Relaxed structures from a DFT study of an O vacancy near the interface of GeO2 on Ge(001)

They can include metastable forms and reference structures, such as a clean host or a free molecule. Learned potentials proposed many of the starting structures, and made any amorphous part.

A reaction's end (Ge124H8O62), relaxed in HSE06:
194
Lattice="11.3532 0 0 0 11.3532 0 0.4811 -0.3806 28.5721" pbc="T T T"
H 4.312 9.3 0.075
O 4.984 4.856 0.156
O 5.788 0.577 0.57
O 8.572 8.243 0.825
O 3.147 2.831 0.868
H 11.16 5.427 1.032
Ge 7.197 1.362 1.319
Ge 2.012 7.418 1.3
Ge 9.753 9.484 1.34
Ge 1.958 1.651 1.464
Ge 4.266 4.031 1.543
Ge 10.181 4.362 1.528
Ge 3.84 9.161 1.506
Ge 7.445 7.118 1.668
Ge 0.184 8.391 2.67
Ge 3.036 11.173 2.724
Ge 8.585 11.191 2.67
Ge 0.164 2.747 2.768
Ge 5.905 2.779 2.842
Ge 2.928 5.632 2.772
Ge 5.722 8.351 2.87
Ge 8.735 5.591 3.027
Ge 10.058 1.259 4.101
Ge 4.479 1.248 4.17
Ge 1.537 4.191 4.209
Ge 1.511 9.87 4.163
Ge 7.172 9.855 4.186
Ge 7.254 4.161 4.321
Ge 4.386 6.904 4.291
Ge 10.207 7.039 4.275
Ge 3.012 2.718 5.542
Ge 8.701 2.684 5.611
Ge 2.952 8.417 5.591
Ge 8.667 8.451 5.576
Ge 0.101 11.247 5.6
Ge 5.807 5.536 5.717
Ge 0.19 5.578 5.697
Ge 5.843 11.25 5.673
Ge 1.563 1.323 6.974
Ge 10.095 4.13 7.041
Ge 7.266 7.016 7.015
Ge 4.394 9.812 7.028
Ge 7.28 1.302 7.067
Ge 4.39 4.092 7.072
Ge 1.601 6.997 7.083
Ge 10.059 9.836 7.052
Ge 2.971 -0.101 8.403
Ge 0.176 2.722 8.444
Ge 8.663 5.574 8.417
Ge 5.837 8.407 8.446
Ge 8.673 -0.109 8.501
Ge 5.842 2.703 8.471
Ge 3.005 5.553 8.488
Ge 11.492 8.402 8.455
Ge 7.26 4.167 9.844
Ge 1.586 9.823 9.836
Ge 4.388 1.287 9.852
Ge 10.124 1.31 9.887
Ge 1.574 4.128 9.896
Ge 4.448 6.976 9.883
Ge 10.069 6.969 9.866
Ge 7.236 9.818 9.899
Ge 8.702 2.779 11.248
Ge 0.197 -0.136 11.277
Ge 5.771 -0.129 11.283
Ge 3.011 2.706 11.307
Ge 5.845 5.538 11.296
Ge 11.49 5.554 11.28
Ge 3.018 8.425 11.261
Ge 8.662 8.385 11.302
Ge 7.199 1.381 12.568
Ge 1.588 6.992 12.634
Ge 1.624 1.242 12.723
Ge 4.418 4.141 12.735
Ge 10.105 4.147 12.744
Ge 7.236 6.958 12.721
Ge 10.135 9.8 12.682
Ge 4.381 9.822 12.77
Ge 8.631 -0.043 13.878
Ge 5.843 2.703 14.134
Ge 11.57 2.672 14.088
Ge 2.958 5.585 14.086
Ge 0.24 8.376 14.121
Ge 5.783 8.352 14.14
Ge 8.682 5.592 14.151
Ge 2.993 -0.131 14.276
Ge 7.324 9.845 15.293
Ge 10.06 1.235 15.373
Ge 1.634 4.092 15.505
Ge 7.26 4.145 15.538
Ge 10.191 6.95 15.547
Ge 4.274 7.005 15.608
Ge 4.522 1.249 15.654
Ge 1.569 9.755 15.728
Ge 9.182 8.934 16.546
Ge 10.901 10.753 16.715
Ge 8.933 2.871 16.778
Ge 5.64 5.429 16.848
Ge 3.343 3.011 16.942
Ge 11.352 5.249 16.881
Ge 6.046 11.113 16.882
O 10.074 4.101 17.276
Ge 2.977 8.383 17.285
O 4.512 4.227 17.509
H 6.936 0.611 17.787
O 6.402 6.415 18.122
H 0.585 5.615 18.225
O 8.44 8.804 18.161
O 10.831 0.125 18.346
O 8.426 2.181 18.332
O 2.562 2.453 18.427
Ge 4.745 9.705 18.381
O 2.132 7.409 18.578
O 4.038 11.071 19.246
O 10.721 7.478 19.297
O 6.844 4.008 19.635
Ge 9.242 8.366 19.64
O 5.589 8.723 19.611
Ge 6.411 7.185 19.679
O 1.146 9.709 19.665
Ge 8.304 3.045 19.834
Ge 0.991 7.977 19.788
Ge 11.123 10.762 19.898
Ge 2.687 2.902 20.108
O 9.76 3.942 20.125
O 3.945 4.086 20.31
O 8.004 7.416 20.4
O 9.774 9.8 20.49
O 1.228 3.725 20.556
Ge 5.569 4.44 20.769
Ge 4.071 0.179 20.917
O 5.633 6.186 20.908
O 11.544 0.676 20.976
O 2.921 1.476 21.084
O 8.091 1.964 21.181
O 5.653 0.808 21.276
Ge 11.027 3.863 21.315
O 1.225 7.567 21.465
H 7.132 10.101 21.611
O 3.754 10.073 21.804
Ge 6.627 1.959 22.134
O 10.914 5.394 22.09
H 7.696 9.965 22.079
O 5.959 3.576 22.232
O 10.711 2.706 22.569
Ge 11.276 1.065 22.652
Ge 0.387 6.739 22.771
Ge 4.578 9.339 23.169
O 10.12 -0.051 23.265
O 10.378 7.559 23.55
O 1.321 1 23.691
O 3.386 2.908 23.651
O 7.61 6.561 23.658
Ge 6.005 7.338 23.716
O 7.014 1.531 23.756
O 1.642 6.317 23.909
O 4.622 6.206 23.97
O 5.124 10.779 24.026
H 3.892 3.619 24.054
O 3.222 8.661 24.078
Ge 6.59 0.096 24.64
Ge 2.087 2.27 24.612
Ge 9.162 6.755 24.556
Ge 3.134 6.984 24.558
O 7.964 10.377 24.64
Ge 9.565 -0.279 24.911
O 0.941 3.55 24.89
O 9.985 5.281 25.059
O 6 8.283 25.216
O 10.467 9.777 25.619
H 9.56 0.997 25.728
Ge 11.173 4.344 25.947
O 2.781 1.55 26.041
O 8.696 7.623 26.011
O 6.392 0.652 26.281
O 3.032 6.739 26.286
Ge 7.072 8.015 26.544
O 1.676 10.233 26.493
O 10.322 3.048 26.769
Ge 11.526 9.479 26.942
O 11.802 7.772 27.012
Ge 2.651 0.179 27.092
O 0.787 5.139 27.178
O 6.378 6.616 27.305
Ge 1.705 6.625 27.441
O 6.893 9.453 27.524
O 4.186 10.787 27.466
Ge 5.925 10.928 27.559
O 8.081 4.344 27.694
Ge 9.339 3.234 28.215
O 1.784 0.668 28.524
Ge 6.926 5.422 28.458
O 10.812 9.953 28.468
O 8.615 1.661 28.552

A reaction's end (Ge124H8O62), relaxed in HSE06:
194
Lattice="11.3532 0 0 0 11.3532 0 0.4811 -0.3806 28.5721" pbc="T T T"
O 5.025 4.884 0.102
H 4.378 9.268 0.096
O 5.894 0.417 0.603
O 3.166 2.86 0.83
O 8.569 8.281 0.827
H 11.119 5.467 1.052
Ge 7.218 1.353 1.332
Ge 2.045 7.485 1.327
Ge 9.765 9.502 1.335
Ge 1.96 1.693 1.423
Ge 4.288 4.07 1.489
Ge 3.869 9.207 1.52
Ge 10.163 4.399 1.583
Ge 7.422 7.146 1.615
Ge 2.951 5.663 2.749
Ge 0.187 8.42 2.675
Ge 3.031 11.217 2.705
Ge 8.621 11.217 2.683
Ge 0.18 2.781 2.766
Ge 5.898 2.798 2.81
Ge 5.733 8.375 2.874
Ge 8.692 5.638 3.028
Ge 10.079 1.292 4.107
Ge 4.47 1.284 4.155
Ge 1.554 4.227 4.194
Ge 1.512 9.908 4.154
Ge 7.186 9.881 4.18
Ge 7.236 4.179 4.309
Ge 4.393 6.928 4.287
Ge 10.189 7.072 4.267
Ge 3.012 2.751 5.535
Ge 8.696 2.713 5.6
Ge 2.949 8.445 5.578
Ge 8.666 8.483 5.58
Ge 0.107 11.277 5.604
Ge 5.836 -0.074 5.653
Ge 0.182 5.606 5.676
Ge 5.799 5.554 5.715
Ge 1.561 1.359 6.969
Ge 10.087 4.162 7.029
Ge 7.257 7.042 7.005
Ge 4.385 9.846 7.015
Ge 7.268 1.332 7.054
Ge 4.378 4.122 7.072
Ge 1.585 7.029 7.067
Ge 10.053 9.87 7.051
Ge 2.96 -0.069 8.396
Ge 0.165 2.752 8.434
Ge 8.652 5.604 8.409
Ge 5.824 8.435 8.43
Ge 11.478 8.431 8.448
Ge 8.656 -0.079 8.492
Ge 5.829 2.731 8.464
Ge 2.985 5.585 8.476
Ge 4.373 1.319 9.847
Ge 7.242 4.199 9.835
Ge 1.564 9.86 9.828
Ge 10.106 1.342 9.872
Ge 1.556 4.16 9.888
Ge 4.425 7.012 9.866
Ge 10.049 7.003 9.861
Ge 7.217 9.845 9.888
Ge 8.682 2.805 11.232
Ge 2.996 8.461 11.244
Ge 5.749 -0.105 11.273
Ge 11.517 -0.108 11.271
Ge 2.991 2.737 11.301
Ge 5.821 5.577 11.281
Ge 11.466 5.584 11.269
Ge 8.638 8.418 11.3
Ge 7.187 1.398 12.55
Ge 1.557 7.035 12.611
Ge 1.594 1.269 12.71
Ge 4.397 4.181 12.723
Ge 10.078 4.174 12.726
Ge 7.199 6.997 12.718
Ge 10.097 9.838 12.692
Ge 4.351 9.854 12.761
Ge 8.588 -0.013 13.908
Ge 5.836 2.729 14.098
Ge 11.533 2.695 14.071
Ge 2.925 5.635 14.058
Ge 8.646 5.612 14.128
Ge 5.746 8.395 14.145
Ge 11.562 8.406 14.111
Ge 2.952 -0.109 14.266
Ge 7.26 9.889 15.339
Ge 10.035 1.271 15.389
Ge 1.585 4.148 15.457
Ge 7.246 4.152 15.522
Ge 10.143 6.979 15.516
Ge 4.489 1.298 15.602
Ge 4.221 7.051 15.599
Ge 1.522 9.78 15.735
Ge 9.132 8.944 16.55
Ge 10.846 10.765 16.723
Ge 8.931 2.914 16.809
Ge 3.311 3.069 16.849
Ge 5.61 5.455 16.774
Ge 5.963 -0.166 16.91
Ge 11.316 5.298 16.857
O 10.072 4.138 17.332
Ge 2.921 8.418 17.311
O 4.46 4.285 17.475
H 6.866 0.693 17.796
O 6.476 6.453 17.976
H 0.593 5.72 18.162
O 8.435 8.761 18.176
O 2.523 2.422 18.294
O 10.733 0.097 18.365
O 8.451 2.193 18.358
Ge 4.653 9.781 18.417
O 2.092 7.459 18.627
O 10.688 7.439 19.413
O 3.876 11.014 19.4
O 6.647 3.898 19.483
Ge 6.362 7.202 19.539
O 5.574 8.757 19.543
Ge 9.192 8.323 19.679
O 1.044 9.721 19.725
Ge 8.15 3.046 19.84
Ge 2.475 2.951 19.949
Ge 0.956 7.987 19.865
Ge 11.001 10.751 19.929
O 0.943 3.712 20.222
O 3.711 4.132 20.246
O 9.482 4.069 20.28
O 7.907 7.381 20.381
O 9.658 9.781 20.529
Ge 5.376 4.433 20.574
O 5.421 6.171 20.595
Ge 3.815 0.29 21.013
O 11.398 0.699 20.969
O 2.679 1.598 21.011
O 7.885 1.953 21.17
Ge 10.913 3.905 21.262
O 5.427 0.826 21.418
O 1.26 7.606 21.538
Ge 6.433 2.038 22.145
O 5.814 3.681 22.1
O 11.014 5.411 22.072
O 3.314 10.465 22.171
H 6.385 7.018 22.355
H 5.527 8.979 22.397
O 10.751 2.768 22.564
Ge 11.243 1.105 22.654
Ge 0.501 6.696 22.845
Ge 4.439 9.618 23.227
O 10.051 0.047 23.297
O 3.484 2.768 23.612
O 1.288 0.976 23.685
O 10.494 7.432 23.707
O 6.829 1.677 23.786
Ge 6.333 6.668 23.806
H 3.88 3.589 23.923
O 1.821 6.23 23.894
O 4.724 5.938 24.149
O 3.382 8.544 24.095
O 7.879 5.88 24.176
O 5.034 10.821 24.359
Ge 2.182 2.165 24.591
Ge 3.298 6.886 24.602
Ge 6.536 0.243 24.726
O 7.918 10.53 24.674
Ge 9.385 6.577 24.799
O 6.278 8.101 24.841
Ge 9.554 -0.219 24.952
O 1.143 3.487 25.015
O 10.325 5.238 25.342
O 10.507 9.823 25.584
H 9.607 1.023 25.818
O 2.887 1.39 25.975
O 8.825 7.661 26.073
Ge 11.452 4.23 26.168
O 3.129 6.795 26.339
O 6.404 0.769 26.387
Ge 7.124 7.996 26.365
O 1.731 10.115 26.558
O 10.516 2.973 26.95
Ge 11.526 9.415 26.913
O 0.461 7.696 26.979
Ge 2.666 0.11 27.108
O 6.422 6.59 27.131
O 6.8 9.419 27.307
O 1.082 5.062 27.352
Ge 1.805 6.667 27.49
O 4.199 10.788 27.584
Ge 5.935 10.93 27.56
O 8.154 4.356 27.662
Ge 9.371 3.235 28.266
Ge 6.96 5.453 28.353
O 10.818 9.916 28.433
O 1.776 0.706 28.486
O 8.607 1.674 28.558

A reaction's end (Ge124H6O62), relaxed in HSE06:
192
Lattice="11.3532 0 0 0 11.3532 0 0.4811 -0.3806 28.5721" pbc="T T T"
H 4.306 9.304 0.074
O 4.98 4.854 0.156
O 5.783 0.574 0.559
O 8.571 8.242 0.821
O 3.143 2.831 0.867
H 11.155 5.424 1.027
Ge 7.191 1.358 1.313
Ge 2.01 7.419 1.297
Ge 9.751 9.483 1.337
Ge 1.956 1.649 1.464
Ge 4.262 4.03 1.542
Ge 10.177 4.36 1.527
Ge 3.837 9.163 1.506
Ge 7.442 7.118 1.663
Ge 0.18 8.391 2.669
Ge 3.033 11.173 2.726
Ge 8.58 11.189 2.667
Ge 0.16 2.746 2.766
Ge 5.901 2.777 2.838
Ge 2.924 5.632 2.771
Ge 5.719 8.351 2.867
Ge 8.73 5.591 3.025
Ge 10.053 1.259 4.099
Ge 4.475 1.249 4.171
Ge 1.532 4.191 4.207
Ge 1.506 9.87 4.163
Ge 7.168 9.855 4.184
Ge 7.25 4.161 4.318
Ge 4.382 6.905 4.289
Ge 10.202 7.039 4.274
Ge 3.007 2.719 5.542
Ge 8.696 2.685 5.609
Ge 2.948 8.418 5.591
Ge 8.663 8.451 5.575
Ge 0.095 11.248 5.598
Ge 5.802 5.537 5.716
Ge 0.185 5.579 5.696
Ge 5.839 11.25 5.673
Ge 1.557 1.324 6.973
Ge 10.089 4.131 7.04
Ge 7.261 7.017 7.014
Ge 4.389 9.814 7.027
Ge 7.276 1.304 7.067
Ge 4.385 4.093 7.072
Ge 1.596 6.998 7.082
Ge 10.054 9.838 7.052
Ge 2.965 -0.099 8.402
Ge 0.171 2.724 8.444
Ge 8.658 5.575 8.417
Ge 5.832 8.408 8.445
Ge 8.668 -0.107 8.501
Ge 5.837 2.704 8.47
Ge 3 5.556 8.488
Ge 11.486 8.404 8.455
Ge 7.254 4.169 9.844
Ge 1.58 9.826 9.837
Ge 4.381 1.29 9.852
Ge 10.118 1.313 9.887
Ge 1.568 4.131 9.896
Ge 4.442 6.979 9.884
Ge 10.063 6.971 9.866
Ge 7.23 9.821 9.898
Ge 8.696 2.783 11.249
Ge 0.191 -0.132 11.277
Ge 5.765 -0.126 11.283
Ge 3.005 2.71 11.306
Ge 5.839 5.541 11.298
Ge 11.485 5.558 11.281
Ge 3.011 8.427 11.262
Ge 8.655 8.387 11.301
Ge 7.191 1.386 12.569
Ge 1.581 6.995 12.638
Ge 1.618 1.247 12.724
Ge 4.409 4.144 12.737
Ge 10.1 4.152 12.745
Ge 7.229 6.962 12.722
Ge 10.127 9.803 12.681
Ge 4.375 9.825 12.771
Ge 8.623 -0.039 13.876
Ge 5.835 2.708 14.135
Ge 11.565 2.677 14.09
Ge 2.953 5.589 14.093
Ge 5.776 8.355 14.142
Ge 11.584 8.38 14.121
Ge 8.676 5.597 14.152
Ge 2.987 -0.126 14.275
Ge 7.318 9.849 15.293
Ge 10.052 1.24 15.37
Ge 1.627 4.097 15.512
Ge 7.251 4.153 15.538
Ge 4.265 7.012 15.614
Ge 10.183 6.958 15.551
Ge 4.515 1.252 15.655
Ge 1.557 9.763 15.726
Ge 9.174 8.941 16.552
Ge 10.892 10.762 16.717
Ge 8.923 2.875 16.773
Ge 3.338 3.013 16.946
Ge 11.341 5.256 16.886
Ge 5.636 5.438 16.855
Ge 6.038 11.114 16.882
O 10.059 4.11 17.271
Ge 2.96 8.392 17.285
O 4.513 4.227 17.506
H 6.926 0.609 17.79
O 6.399 6.415 18.137
H 0.563 5.621 18.235
O 8.422 8.811 18.163
O 10.83 0.144 18.344
O 8.422 2.182 18.327
O 2.562 2.455 18.435
Ge 4.732 9.708 18.38
O 2.105 7.42 18.573
O 4.04 11.081 19.246
O 10.694 7.501 19.318
O 6.865 4.019 19.64
O 5.558 8.72 19.616
Ge 6.399 7.194 19.69
Ge 9.22 8.4 19.652
O 1.125 9.718 19.671
Ge 8.318 3.045 19.831
Ge 0.972 7.987 19.792
Ge 11.111 10.784 19.9
Ge 2.704 2.906 20.114
O 9.784 3.926 20.117
O 3.959 4.099 20.291
O 7.978 7.467 20.427
O 9.74 9.848 20.488
O 1.249 3.722 20.583
Ge 5.58 4.439 20.768
Ge 4.094 0.171 20.921
O 5.644 6.184 20.925
O 11.568 0.694 20.97
O 2.975 1.493 21.1
O 8.103 1.96 21.174
O 5.698 0.735 21.302
Ge 11.038 3.857 21.322
O 1.222 7.568 21.464
O 3.742 10.069 21.802
Ge 6.64 1.939 22.126
O 10.913 5.392 22.088
O 5.95 3.547 22.219
O 10.713 2.703 22.577
Ge 11.3 1.069 22.652
Ge 0.388 6.737 22.77
Ge 4.577 9.338 23.162
O 10.161 -0.072 23.251
O 10.381 7.557 23.552
O 1.349 1.014 23.684
O 3.401 2.931 23.665
O 7.613 6.552 23.653
Ge 6.011 7.336 23.707
O 7.023 1.53 23.755
O 1.647 6.314 23.903
O 4.628 6.205 23.961
O 5.123 10.778 24.019
H 3.912 3.633 24.077
O 3.227 8.656 24.076
Ge 6.596 0.087 24.625
Ge 2.101 2.283 24.616
Ge 9.163 6.75 24.553
Ge 3.139 6.979 24.553
O 7.964 10.361 24.577
Ge 9.56 -0.294 24.88
O 0.943 3.553 24.892
O 9.984 5.275 25.056
O 6.004 8.28 25.207
O 10.443 9.77 25.626
H 9.533 0.986 25.69
Ge 11.173 4.343 25.948
O 2.788 1.563 26.049
O 8.694 7.612 26.011
O 6.414 0.632 26.27
O 3.036 6.731 26.281
Ge 7.069 8.005 26.538
O 1.66 10.256 26.47
O 10.323 3.046 26.77
Ge 11.523 9.486 26.935
O 0.46 7.781 27
Ge 2.652 0.182 27.085
O 0.782 5.145 27.179
O 6.372 6.608 27.298
Ge 1.707 6.628 27.436
O 4.187 10.781 27.444
O 6.891 9.442 27.521
Ge 5.926 10.919 27.549
O 8.076 4.339 27.693
Ge 9.336 3.23 28.213
O 1.79 0.657 28.525
O 8.613 1.657 28.55
Ge 6.922 5.419 28.454
O 10.818 9.952 28.468
